Relaxed structures from a DFT study of the aqueous cleavage of the Si-N bond of Si(NH2)3-N(SiH3)2 (a cluster model of silicon nitride) by HF2⁻; 3 further explicit waters

They can include metastable forms and fragments. Learned potentials proposed many of the starting structures.

The reactants' complex (2 F, 19 H, 4 N, 3 O and 3 Si atoms, charge -1, singlet), relaxed in B3LYP-D4 in a continuum of water:
31
pbc="F F F"
N -1.098 -0.314 0.25
Si 0.306 0.338 1.19
N 0.057 -0.03 2.824
N 1.628 -0.413 0.452
N 0.29 2.053 0.997
Si -0.984 3.048 1.657
Si 1.623 2.794 0.142
F -1.274 -2.944 -0.015
F -0.985 0.115 -2.351
O 1.342 -1.093 -2.549
O -2.37 -2.176 -2.362
O 0.871 -3.562 -1.294
H -1.998 0.03 0.603
H -1.153 -1.376 0.252
H 0.302 0.625 3.562
H 0.008 -0.987 3.166
H 2.53 -0.494 0.914
H 1.679 -0.595 -0.554
H -1.338 4.125 0.701
H -2.171 2.193 1.896
H -0.587 3.68 2.941
H 1.391 4.261 0.178
H 1.69 2.354 -1.272
H 2.925 2.51 0.79
H -1.053 -0.052 -0.783
H 0.465 -0.627 -2.51
H 1.169 -1.986 -2.174
H -1.894 -1.314 -2.445
H -2.026 -2.538 -1.511
H 0.625 -4.265 -1.913
H 0.031 -3.361 -0.782

The products' complex (2 F, 19 H, 4 N, 3 O and 3 Si atoms, charge -1, singlet), relaxed in B3LYP-D4 in a continuum of water:
31
pbc="F F F"
N -2.051 -0.352 -1.828
Si -1.056 0.362 -0.556
N -0.313 -0.717 0.621
N -0.747 2.08 -0.473
N 1.466 2.117 1.55
Si 1.01 2.067 3.208
Si 2.941 1.645 0.799
F -2.456 0.524 0.461
F 0.372 0.169 -1.587
O -2.635 -3.05 -1.732
O 1.382 -2.346 -2.059
O -0.388 -3.396 -0.119
H -1.67 -0.261 -2.769
H -1.19 -3.445 -0.687
H 0.704 -0.677 0.658
H -0.407 -2.445 0.202
H 1.076 -1.422 -1.946
H -0.222 2.51 -1.231
H 2.199 2.364 4.046
H -0.049 3.076 3.47
H 0.471 0.748 3.649
H 4.072 1.988 1.698
H 3.097 2.359 -0.495
H 3.031 0.185 0.509
H -3.015 -0.018 -1.838
H 0.66 2.148 0.89
H -0.673 -0.626 1.569
H -1.512 2.688 -0.186
H -2.523 -3.366 -2.641
H -2.402 -2.069 -1.768
H 0.827 -2.84 -1.415

An intermediate (2 F, 19 H, 4 N, 3 O and 3 Si atoms, charge -1, singlet), relaxed in B3LYP-D4 in a continuum of water:
31
pbc="F F F"
N 1.088 -0.426 0.973
Si -0.334 0.537 0.695
N 0.035 0.324 -1.277
N -1.951 -0.011 0.361
N -0.074 2.292 0.585
Si 1.524 2.895 0.844
Si -1.447 3.3 0.3
F -0.668 0.519 2.386
F -0.019 -2.27 -2.267
O 0.912 -3.298 1.3
O 1.594 -3.999 -1.33
O -1.996 -2.763 -0.602
H 1.818 -0.501 0.268
H 1.501 -0.378 1.901
H -0.637 0.847 -1.844
H 0.952 0.705 -1.523
H -2.638 0.081 1.106
H -2.386 0.168 -0.541
H 2.484 2.352 -0.156
H 2.054 2.541 2.188
H 1.52 4.374 0.724
H -2.102 2.981 -0.998
H -1.018 4.72 0.264
H -2.486 3.156 1.354
H 0.017 -0.662 -1.623
H 1.179 -3.61 0.406
H 0.865 -2.318 1.194
H 0.993 -3.302 -1.742
H 2.496 -3.72 -1.543
H -1.266 -2.639 -1.264
H -2.008 -1.894 -0.139

An intermediate (2 F, 19 H, 4 N, 3 O and 3 Si atoms, charge -1, singlet), relaxed in B3LYP-D4 in a continuum of water:
31
pbc="F F F"
N 1.321 0.642 0.365
Si -0.041 -0.488 0.29
N -1.233 0.914 0.089
N -0.616 -1.216 -1.213
N -0.65 -1.127 1.848
Si 0.394 -2.172 2.756
Si -2.242 -0.758 2.401
F 1.202 -1.787 0.323
F 0.934 3.983 -1.647
O 0.579 0.104 -3.372
O -0.645 2.255 -2.126
O 2.833 0.837 -1.938
H 2.274 0.757 -1.102
H 1.47 0.326 -3.015
H -0.874 1.744 -1.246
H -2.21 0.663 -0.07
H -0.427 -2.21 -1.326
H -1.583 -1.03 -1.475
H 0.5 -3.566 2.25
H 1.761 -1.624 2.94
H -0.179 -2.291 4.129
H -2.604 -1.682 3.508
H -3.263 -0.94 1.334
H -2.4 0.627 2.925
H -1.228 1.598 0.847
H 0.172 -0.434 -2.63
H 2.101 0.33 0.941
H -0.218 1.567 -2.695
H 0.254 3.217 -1.854
H 3.517 0.157 -1.847
H 1.099 1.606 0.611
